Relaxed structures from a DFT study of interstitial O next to interstitial O in InGaZnO4 (P2/m)

They can include metastable forms and reference structures, such as a clean host or a free molecule. Learned potentials proposed many of the starting structures, and made any amorphous part.

A periodic cell (Ga24In24O98Zn24, charge -2), relaxed in DD-r2SCAN (24.7% exact exchange):
170
Lattice="-9.4467 3.2725 -8.5453 -1.9887 -9.8174 8.5453 -7.7065 6.545 8.5453" pbc="T T T"
O -11.381 4.898 -5.397
O -8.524 3.28 -5.262
In -10.429 3.283 -4.282
In -10.437 0.002 -4.198
In -7.571 1.636 -4.239
O -12.322 3.277 -3.279
O -6.606 0.004 -3.232
O -9.481 1.685 -3.169
O -9.532 -1.648 -3.138
Zn -12.393 0.02 -1.291
Zn -12.377 3.272 -1.308
Zn -6.662 3.261 -1.261
Zn -12.383 6.545 -1.317
Ga -15.224 8.134 -1.284
Ga -9.54 -1.599 -1.182
Zn -6.686 -0.067 -1.23
O -10.45 0.085 -1.194
Ga -3.776 1.608 -1.184
Ga -9.511 1.672 -1.237
Ga -9.507 4.934 -1.224
O -10.389 -3.297 -0.978
O -7.709 -1.705 -0.965
O -4.685 -0.024 -1.011
O -10.419 3.309 -1.026
O -7.687 1.629 -0.925
O -13.392 1.655 -0.932
O -13.384 4.905 -0.911
O -9.461 -5.238 0.686
O -6.296 -4.011 0.657
O -9.626 -1.351 0.772
O -3.634 -1.572 0.922
O -3.758 1.61 0.923
O -9.505 1.706 0.906
O -15.211 4.866 0.929
O -9.491 4.946 0.913
O -15.212 8.098 0.923
O -12.421 -3.285 1.028
O -6.165 -2.592 0.981
O -12.523 0.032 1.037
O -6.804 0.013 1.01
O -1 0.004 1.046
O -6.756 3.277 1.007
O -12.484 6.547 1.023
O -12.488 3.272 1.051
Ga -13.343 -1.657 1.22
Ga -1.848 -1.624 1.249
Ga -7.674 1.635 1.221
Ga -13.379 4.913 1.241
Zn -10.515 -6.659 1.319
Zn -10.349 -3.268 1.271
Ga -7.802 -1.65 1.293
Zn -4.833 -0.056 1.29
Zn -10.593 0.147 1.332
Ga -13.407 1.653 1.302
Zn -10.52 3.322 1.292
Zn -16.202 6.494 1.348
Ga -7.779 -4.907 1.434
Zn -4.402 -3.272 1.409
O -8.487 -3.27 1.79
O -13.366 -1.649 3.139
O -7.661 4.908 3.123
O -1.906 -1.651 3.179
O -13.393 1.64 3.207
O -7.662 1.659 3.153
O -4.816 3.259 3.237
O -13.382 4.922 3.156
O -10.565 6.559 3.243
O -13.376 8.175 3.179
O -7.593 -5.058 3.311
O -10.616 -3.286 3.314
O -4.8 -3.3 3.313
O -7.621 -1.478 3.259
O -10.549 0.015 3.282
O -4.817 -0.013 3.27
O -10.544 3.275 3.262
O -16.257 6.533 3.317
O -16.232 3.239 3.362
In -6.734 -3.252 4.203
In -15.283 -1.645 4.238
In -9.564 -1.64 4.229
In -3.844 1.625 4.232
In -6.71 3.271 4.236
In -9.58 4.915 4.238
In -9.567 -4.896 4.29
In -3.863 -4.924 4.313
In -12.44 -3.267 4.291
In -3.854 -1.636 4.294
In -12.429 -0.002 4.276
In -6.699 0.032 4.338
In -9.567 1.639 4.282
In -12.416 3.274 4.281
In -15.294 4.907 4.338
In -12.441 6.538 4.276
In -6.693 -6.586 4.4
In -15.323 1.625 4.566
O -8.593 3.289 5.244
O -8.626 -6.557 5.331
O -2.905 -6.554 5.287
O -14.327 -3.296 5.255
O -8.592 -3.26 5.264
O -2.903 -3.275 5.275
O -14.272 -0.099 5.277
O -8.628 0.019 5.296
O -17.385 1.627 5.348
O -14.25 3.331 5.278
O -5.752 -8.212 5.424
O -11.489 -4.913 5.407
O -5.758 -4.894 5.432
O -5.756 -1.66 5.397
O -11.472 -1.624 5.405
O -11.461 1.621 5.376
O -5.742 1.647 5.379
O -11.458 4.944 5.36
O -15.42 1.611 7.051
Zn -8.628 -3.261 7.235
Zn -8.622 -0.012 7.249
Zn -8.62 3.268 7.216
Zn -8.644 6.541 7.181
Zn -2.887 -6.559 7.274
Ga -5.76 -4.905 7.343
Ga -11.498 -1.604 7.323
Ga -5.767 -1.647 7.32
Zn -14.384 0.006 7.298
Ga -17.236 1.561 7.306
Ga -11.443 1.641 7.312
Ga -5.763 1.613 7.318
Zn -14.304 3.243 7.259
Ga -11.435 4.918 7.306
O -18.159 -0.11 7.351
O -12.258 3.286 7.408
O -6.661 -6.556 7.528
O -6.676 -3.275 7.542
O -12.404 -3.249 7.51
O -12.392 0.033 7.522
O -6.659 -0.012 7.469
O -6.665 3.231 7.486
O -3.926 -8.198 7.637
O -9.659 -4.887 7.631
O -3.923 -4.915 7.648
O -15.399 -1.663 7.594
O -9.659 -1.638 7.65
O -9.605 1.631 7.617
O -9.603 4.906 7.587
O -5.747 -4.909 9.477
O -11.498 -1.595 9.453
O -5.765 -1.635 9.459
O -14.527 -0.01 9.522
O -11.363 1.58 9.473
O -8.728 -3.265 9.587
O -8.68 -0.02 9.584
O -8.699 3.267 9.58
Ga -9.642 -4.896 9.746
Ga -3.898 -8.18 9.764
Zn -6.765 -6.562 9.819
Zn -12.507 -3.232 9.827
Ga -15.382 -1.639 9.783
Ga -9.657 -1.63 9.75
Zn -12.56 0.061 9.842
Ga -9.56 1.611 9.786
Zn -6.759 -3.267 9.896
Zn -6.742 -0.034 9.956
O -9.678 -1.624 11.661
O -9.626 1.644 11.714
O -12.549 0.002 11.826
O -6.793 -3.234 11.863
In -8.719 -3.28 12.786
In -11.566 -1.632 12.781
In -8.722 0.004 12.811
O -10.623 -3.27 13.755
O -7.748 -4.952 13.872

A periodic cell (Ga24In24O98Zn24, charge +2), relaxed in r2SCAN:
170
Lattice="-9.5138 3.2959 -8.5977 -2.0024 -9.8877 8.5977 -7.7605 6.5918 8.5977" pbc="T T T"
O -8.739 3.057 -5.4
O -11.474 4.927 -5.438
In -10.532 -0.022 -4.267
In -7.662 1.536 -4.322
In -10.567 3.239 -4.302
O -6.654 -0.057 -3.284
O -12.432 3.279 -3.264
O -9.584 -1.689 -3.145
O -9.575 1.608 -3.149
Zn -6.603 3.137 -1.478
Ga -9.642 5.028 -1.411
Zn -6.694 -0.067 -1.308
Zn -12.448 -0.007 -1.286
Zn -12.42 3.317 -1.29
Zn -12.481 6.615 -1.311
Ga -9.566 -1.669 -1.217
Ga -9.545 1.647 -1.229
Ga -3.78 1.602 -1.228
Ga -15.317 8.229 -1.221
O -10.462 -0.012 -0.999
O -4.732 -0.018 -1.022
O -10.416 3.344 -1.049
O -10.458 -3.353 -0.941
O -7.726 -1.7 -0.911
O -7.688 1.605 -0.887
O -13.434 1.67 -0.909
O -13.467 4.951 -0.936
O -6.904 4.014 0.309
O -9.465 5.073 0.718
O -3.8 -1.669 0.914
O -3.757 1.584 0.911
O -9.556 1.676 0.902
O -15.298 4.946 0.898
O -15.3 8.186 0.891
O -9.557 -1.651 0.958
O -12.554 0.004 1.013
O -1.053 -0.028 0.991
O -12.491 3.323 1.007
O -12.542 6.593 1.008
O -12.544 -3.305 1.059
O -6.792 -3.34 1.077
O -6.791 -0.109 1.062
Zn -10.606 -6.676 1.201
Ga -1.965 -1.655 1.243
Ga -13.441 -1.646 1.232
Ga -7.74 1.485 1.236
Ga -13.421 1.676 1.212
Ga -13.452 4.944 1.216
Ga -7.721 -4.958 1.258
Zn -10.579 -3.295 1.282
Zn -4.814 -3.308 1.305
Ga -7.717 -1.721 1.255
Zn -10.587 0.016 1.262
Zn -4.814 -0.029 1.321
O -6.568 2.975 1.286
Zn -10.502 3.382 1.253
Zn -16.338 6.566 1.317
O -9.577 -4.997 1.372
O -13.446 1.663 3.148
O -7.735 -1.707 3.223
O -1.983 -1.681 3.179
O -13.47 -1.63 3.175
O -10.645 0.063 3.242
O -7.718 1.6 3.176
O -10.579 3.358 3.236
O -13.474 4.931 3.154
O -7.705 4.956 3.202
O -13.469 8.214 3.16
O -7.672 -4.914 3.272
O -10.588 -3.26 3.325
O -4.825 -3.304 3.288
O -4.862 -0.007 3.3
O -16.378 3.289 3.276
O -4.831 3.3 3.345
O -16.404 6.506 3.292
O -10.587 6.568 3.276
In -9.743 -5.132 3.805
In -9.695 -1.561 4.223
In -15.38 1.649 4.227
In -6.769 -6.618 4.341
In -3.882 -4.95 4.338
In -12.532 -3.29 4.277
In -6.688 -3.293 4.291
In -3.879 -1.656 4.31
In -15.392 -1.642 4.342
In -12.53 0.027 4.3
In -6.759 -0.013 4.314
In -3.873 1.633 4.33
In -9.642 1.683 4.262
In -12.506 3.303 4.266
In -6.741 3.267 4.313
In -15.398 4.899 4.319
In -12.519 6.572 4.272
In -9.66 4.952 4.378
O -8.74 -6.692 5.21
O -2.885 -6.597 5.326
O -11.629 -4.993 5.295
O -14.413 -3.297 5.312
O -2.914 -3.3 5.343
O -14.44 0.036 5.309
O -8.679 0.011 5.285
O -14.416 3.253 5.306
O -8.643 3.298 5.291
O -5.812 -8.284 5.42
O -5.803 -1.655 5.442
O -11.564 -1.614 5.399
O -5.811 1.63 5.435
O -17.321 1.663 5.362
O -11.552 1.676 5.401
O -11.589 4.933 5.424
O -5.829 -4.93 5.458
O -8.577 -2.973 5.576
O -9.002 -4.334 5.781
O -9.673 -4.437 7.067
Zn -8.693 0.121 7.247
Ga -17.347 1.646 7.218
Zn -2.935 -6.597 7.295
Ga -11.601 -1.581 7.336
Zn -14.486 0.037 7.294
Zn -14.478 3.257 7.28
Zn -8.694 3.32 7.283
Zn -8.71 6.583 7.308
Ga -5.801 -4.971 7.393
Ga -5.752 -1.614 7.378
Ga -11.578 1.669 7.352
Ga -5.806 1.651 7.378
Ga -11.589 4.928 7.374
O -6.677 -6.64 7.522
O -12.505 -3.228 7.482
O -12.522 0.047 7.536
O -6.729 3.294 7.542
O -6.638 -3.272 7.641
O -18.216 0.036 7.615
O -6.733 -0.003 7.569
O -12.517 3.29 7.573
O -9.739 4.94 7.634
O -3.939 -8.239 7.665
O -3.949 -4.958 7.689
Zn -8.509 -2.865 7.677
O -15.472 -1.618 7.663
O -9.782 -1.439 7.742
O -9.738 1.704 7.674
O -15.581 1.649 7.764
O -5.783 -4.964 9.523
O -11.617 -1.606 9.532
O -5.765 -1.614 9.542
O -11.563 1.644 9.521
O -8.787 3.323 9.625
O -8.808 -3.109 9.654
O -14.57 0.007 9.66
O -8.784 0.091 9.695
Ga -3.925 -8.262 9.83
Ga -15.463 -1.655 9.828
Ga -9.724 1.708 9.837
Zn -12.6 -3.257 9.894
Zn -6.729 -3.285 9.938
Ga -9.79 -1.468 9.877
Zn -12.611 0.04 9.944
Zn -6.811 0.021 9.897
Zn -6.612 -6.646 9.994
Ga -9.781 -4.651 10.007
O -9.749 -1.634 11.788
O -9.744 1.673 11.784
O -6.875 -3.317 11.881
O -12.635 0.007 11.925
In -8.778 0.024 12.846
In -8.759 -3.283 12.92
In -11.654 -1.649 12.92
O -10.647 -3.29 13.926
O -7.829 -4.928 14.035

A periodic cell (Ga24In24O98Zn24), relaxed in r2SCAN:
170
Lattice="-9.5138 3.2959 -8.5977 -2.0024 -9.8877 8.5977 -7.7605 6.5918 8.5977" pbc="T T T"
O -11.459 4.928 -5.433
O -8.591 3.319 -5.247
In -10.52 0.006 -4.297
In -7.642 1.636 -4.283
In -10.527 3.292 -4.307
O -6.659 -0.024 -3.285
O -12.419 3.281 -3.269
O -9.57 -1.639 -3.175
O -9.579 1.65 -3.164
Zn -6.682 -0.138 -1.307
Zn -12.456 -0.004 -1.303
Zn -6.505 2.946 -1.317
Zn -12.466 3.29 -1.293
Zn -12.517 6.618 -1.32
Ga -15.338 8.234 -1.27
Ga -9.575 -1.67 -1.235
Ga -9.568 1.626 -1.232
Ga -3.72 1.582 -1.23
Ga -9.751 4.999 -1.246
O -10.487 -3.306 -1.023
O -10.484 -0.023 -1.019
O -4.707 -0.024 -1.046
O -10.485 3.283 -1
O -7.74 -1.751 -0.941
O -7.736 1.487 -0.931
O -13.471 1.646 -0.91
O -13.486 4.943 -0.943
O -9.572 5.023 0.827
O -9.564 -4.96 0.922
O -9.558 -1.672 0.941
O -3.778 -1.676 0.92
O -3.694 1.522 0.912
O -9.552 1.627 0.918
O -15.312 4.948 0.918
O -15.323 8.242 0.944
O -6.757 -0.202 0.998
O -12.549 0.011 1.022
O -0.977 -0.038 1.035
O -6.376 2.608 1.032
O -12.533 3.308 1.025
O -12.584 6.597 1.029
O -6.786 -3.382 1.07
O -12.54 -3.291 1.058
Ga -1.935 -1.656 1.235
Ga -13.45 -1.634 1.219
Ga -13.459 1.66 1.221
Ga -13.47 4.941 1.228
Ga -7.726 -4.993 1.274
Zn -10.572 -3.315 1.343
Zn -4.814 -3.31 1.308
Ga -7.718 -1.775 1.25
Zn -10.589 -0.022 1.299
Zn -4.804 -0.036 1.339
Ga -7.749 1.352 1.261
Zn -10.527 3.319 1.298
Zn -16.328 6.591 1.307
Zn -10.542 -6.602 1.376
O -6.934 3.616 1.936
O -7.751 -4.976 3.216
O -7.714 -1.678 3.18
O -13.473 -1.63 3.159
O -1.957 -1.644 3.176
O -7.759 1.484 3.173
O -13.465 1.649 3.156
O -13.47 4.942 3.166
O -13.481 8.237 3.192
O -10.606 -3.325 3.322
O -4.856 -3.296 3.29
O -10.628 -0.001 3.276
O -4.862 -0.009 3.31
O -16.383 3.305 3.281
O -10.596 3.319 3.27
O -4.745 3.27 3.307
O -7.857 5.22 3.252
O -16.376 6.594 3.294
O -10.642 6.607 3.286
In -6.757 3.299 4.148
In -6.763 -6.6 4.316
In -3.888 -4.935 4.312
In -12.54 -3.283 4.263
In -6.76 -3.31 4.283
In -3.884 -1.652 4.307
In -15.404 -1.638 4.302
In -9.646 -1.641 4.284
In -12.522 0.005 4.293
In -6.762 -0.031 4.346
In -9.64 1.645 4.288
In -3.871 1.633 4.341
In -15.402 1.651 4.268
In -12.511 3.294 4.265
In -15.399 4.937 4.293
In -12.525 6.589 4.304
In -9.668 4.98 4.362
In -9.657 -4.936 4.452
O -8.615 3.299 5.245
O -2.912 -6.566 5.316
O -14.416 -3.283 5.314
O -2.905 -3.288 5.32
O -8.626 -3.237 5.305
O -14.428 0.01 5.295
O -8.682 -0.006 5.323
O -14.411 3.282 5.282
O -5.799 -8.258 5.427
O -8.651 -6.634 5.363
O -11.698 -4.931 5.415
O -5.822 -4.94 5.439
O -5.801 -1.664 5.443
O -11.581 -1.643 5.412
O -17.312 1.686 5.435
O -11.565 1.658 5.41
O -5.832 1.67 5.403
O -11.581 4.926 5.431
O -9.9 -4.601 7.191
Zn -8.679 3.312 7.231
Zn -2.935 -6.581 7.287
Zn -8.636 -3.058 7.278
Ga -11.599 -1.611 7.347
Zn -14.474 -0.004 7.276
Zn -8.703 0.075 7.288
Ga -5.819 1.659 7.341
Zn -14.459 3.233 7.255
Zn -8.669 6.577 7.325
Ga -5.816 -4.95 7.375
Ga -5.8 -1.639 7.381
Ga -17.324 1.648 7.383
Ga -11.573 1.658 7.355
Ga -11.564 4.922 7.38
O -18.217 -0.008 7.523
O -6.588 -6.657 7.575
O -6.711 -3.285 7.593
O -12.57 -3.215 7.573
O -12.509 0.029 7.554
O -6.724 0.009 7.553
O -12.5 3.29 7.572
O -6.728 3.302 7.579
O -3.888 -8.244 7.691
O -3.961 -4.942 7.687
O -15.511 -1.63 7.662
O -9.768 -1.526 7.669
O -15.484 1.623 7.681
O -9.729 1.709 7.654
O -9.713 4.933 7.657
O -9.204 -5.39 8.196
O -5.792 -4.925 9.523
O -11.579 -1.615 9.534
O -5.8 -1.635 9.526
O -11.552 1.644 9.516
O -8.821 -3.144 9.577
O -14.565 -0.025 9.648
O -8.787 0.068 9.624
O -8.781 3.308 9.643
Ga -3.874 -8.274 9.833
Ga -15.49 -1.654 9.847
Ga -9.74 -1.538 9.849
Ga -9.712 1.691 9.836
Zn -6.845 -3.286 9.906
Zn -12.622 -3.245 9.91
Zn -12.597 0.022 9.913
Zn -6.816 0.014 9.901
Zn -6.521 -6.665 9.955
Ga -9.786 -4.709 9.95
O -9.725 -1.584 11.785
O -9.726 1.674 11.776
O -6.893 -3.289 11.885
O -12.633 0.019 11.894
In -11.648 -1.63 12.892
In -8.77 0.029 12.901
In -8.776 -3.235 12.984
O -7.838 -4.969 13.98
O -10.705 -3.233 13.963

A periodic cell (Ga24In24O98Zn24, charge -2), relaxed in r2SCAN:
170
Lattice="-9.5138 3.2959 -8.5977 -2.0024 -9.8877 8.5977 -7.7605 6.5918 8.5977" pbc="T T T"
O -11.461 4.934 -5.433
O -8.582 3.305 -5.299
In -7.623 1.648 -4.264
In -10.502 3.307 -4.309
In -10.51 0.003 -4.216
O -12.409 3.3 -3.293
O -9.594 -1.664 -3.152
O -6.653 0.003 -3.244
O -9.545 1.701 -3.185
Zn -12.48 0.022 -1.292
Zn -12.467 3.296 -1.313
Zn -6.709 3.283 -1.265
Zn -12.472 6.593 -1.323
Ga -15.335 8.19 -1.288
Ga -9.609 -1.611 -1.187
Zn -6.735 -0.071 -1.235
O -10.527 0.087 -1.209
Ga -3.803 1.619 -1.188
Ga -9.579 1.685 -1.24
Ga -9.576 4.97 -1.227
O -10.462 -3.324 -0.975
O -7.76 -1.723 -0.952
O -4.723 -0.026 -1.012
O -10.5 3.333 -1.026
O -7.737 1.638 -0.928
O -13.484 1.668 -0.929
O -13.477 4.94 -0.914
O -6.343 -4.051 0.64
O -9.523 -5.291 0.685
O -9.703 -1.356 0.777
O -3.662 -1.581 0.928
O -3.785 1.62 0.926
O -9.575 1.718 0.908
O -15.322 4.901 0.932
O -9.561 4.982 0.915
O -15.324 8.154 0.923
O -12.5 -3.31 1.029
O -6.198 -2.608 1.011
O -12.606 0.034 1.039
O -6.845 0.011 1.011
O -1 0.004 1.049
O -6.798 3.3 1.007
O -12.568 6.595 1.024
O -12.572 3.296 1.053
Ga -13.435 -1.67 1.224
Ga -7.725 1.645 1.224
Ga -13.474 4.949 1.243
Zn -10.589 -6.709 1.328
Zn -10.43 -3.288 1.277
Ga -7.859 -1.665 1.29
Ga -1.859 -1.635 1.253
Zn -4.866 -0.053 1.295
Zn -10.669 0.153 1.34
Ga -13.502 1.667 1.305
Zn -10.595 3.346 1.295
Ga -7.835 -4.941 1.441
Zn -4.425 -3.294 1.421
Zn -16.317 6.539 1.355
O -8.56 -3.295 1.79
O -7.715 4.942 3.138
O -13.459 -1.662 3.154
O -1.918 -1.664 3.198
O -13.493 1.653 3.225
O -7.717 1.669 3.168
O -4.85 3.28 3.248
O -13.478 4.958 3.171
O -13.471 8.236 3.194
O -7.645 -5.089 3.33
O -10.691 -3.309 3.33
O -4.829 -3.326 3.334
O -7.676 -1.493 3.274
O -10.623 0.016 3.297
O -4.85 -0.015 3.283
O -10.618 3.298 3.273
O -16.372 6.582 3.332
O -10.64 6.607 3.253
O -16.345 3.261 3.377
In -6.779 -3.274 4.235
In -3.888 -4.96 4.343
In -9.635 -4.929 4.321
In -12.528 -3.29 4.322
In -15.391 -1.658 4.261
In -9.632 -1.652 4.259
In -3.878 -1.648 4.321
In -12.517 -0.002 4.3
In -3.871 1.635 4.257
In -9.634 1.651 4.308
In -12.504 3.298 4.306
In -6.757 3.293 4.261
In -9.648 4.951 4.259
In -12.529 6.586 4.3
In -6.739 -6.633 4.428
In -6.747 0.031 4.364
In -15.401 4.943 4.359
In -15.43 1.635 4.597
O -2.924 -6.603 5.327
O -14.43 -3.32 5.294
O -8.652 -3.282 5.306
O -2.923 -3.299 5.318
O -14.37 -0.106 5.316
O -8.689 0.02 5.335
O -8.655 3.314 5.282
O -14.349 3.36 5.318
O -8.686 -6.603 5.371
O -11.57 -4.948 5.445
O -5.795 -1.671 5.434
O -11.552 -1.634 5.443
O -17.513 1.639 5.381
O -11.542 1.633 5.411
O -5.781 1.659 5.414
O -11.537 4.981 5.394
O -5.79 -8.272 5.46
O -5.798 -4.929 5.471
O -15.527 1.62 7.078
Zn -8.706 6.587 7.226
Zn -2.903 -6.607 7.32
Zn -8.688 -3.284 7.285
Zn -14.487 0.006 7.343
Zn -8.683 -0.01 7.296
Ga -17.358 1.567 7.35
Zn -14.405 3.264 7.303
Zn -8.682 3.291 7.262
Ga -5.8 -4.94 7.393
Ga -5.808 -1.658 7.37
Ga -11.581 -1.612 7.373
O -18.294 -0.114 7.39
Ga -5.806 1.624 7.365
Ga -11.525 1.656 7.359
Ga -11.514 4.954 7.352
O -6.712 -0.012 7.519
O -12.347 3.313 7.453
O -6.719 3.253 7.534
O -6.712 -6.603 7.58
O -12.498 -3.27 7.561
O -6.726 -3.298 7.594
O -15.506 -1.674 7.645
O -12.486 0.037 7.575
O -9.666 4.941 7.637
O -3.949 -8.258 7.686
O -3.944 -4.952 7.699
O -9.724 -4.922 7.68
O -9.724 -1.648 7.699
O -9.672 1.644 7.668
O -5.789 -4.944 9.532
O -11.582 -1.605 9.507
O -5.81 -1.646 9.515
O -11.448 1.594 9.532
O -8.783 -3.288 9.639
O -14.624 -0.009 9.575
O -8.736 -0.019 9.638
O -8.755 3.291 9.632
Ga -3.923 -8.239 9.821
Ga -9.708 -4.931 9.801
Ga -15.491 -1.65 9.836
Ga -9.723 -1.641 9.806
Ga -9.627 1.624 9.843
Zn -6.81 -6.61 9.874
Zn -12.595 -3.253 9.882
Zn -12.649 0.06 9.9
Zn -6.806 -3.29 9.955
Zn -6.79 -0.034 10.015
O -9.746 -1.637 11.727
O -9.693 1.658 11.785
O -6.84 -3.256 11.93
O -12.637 0.004 11.893
In -8.781 -3.306 12.863
In -11.647 -1.644 12.857
In -8.783 0.004 12.885
O -10.699 -3.294 13.843
O -7.801 -4.989 13.959
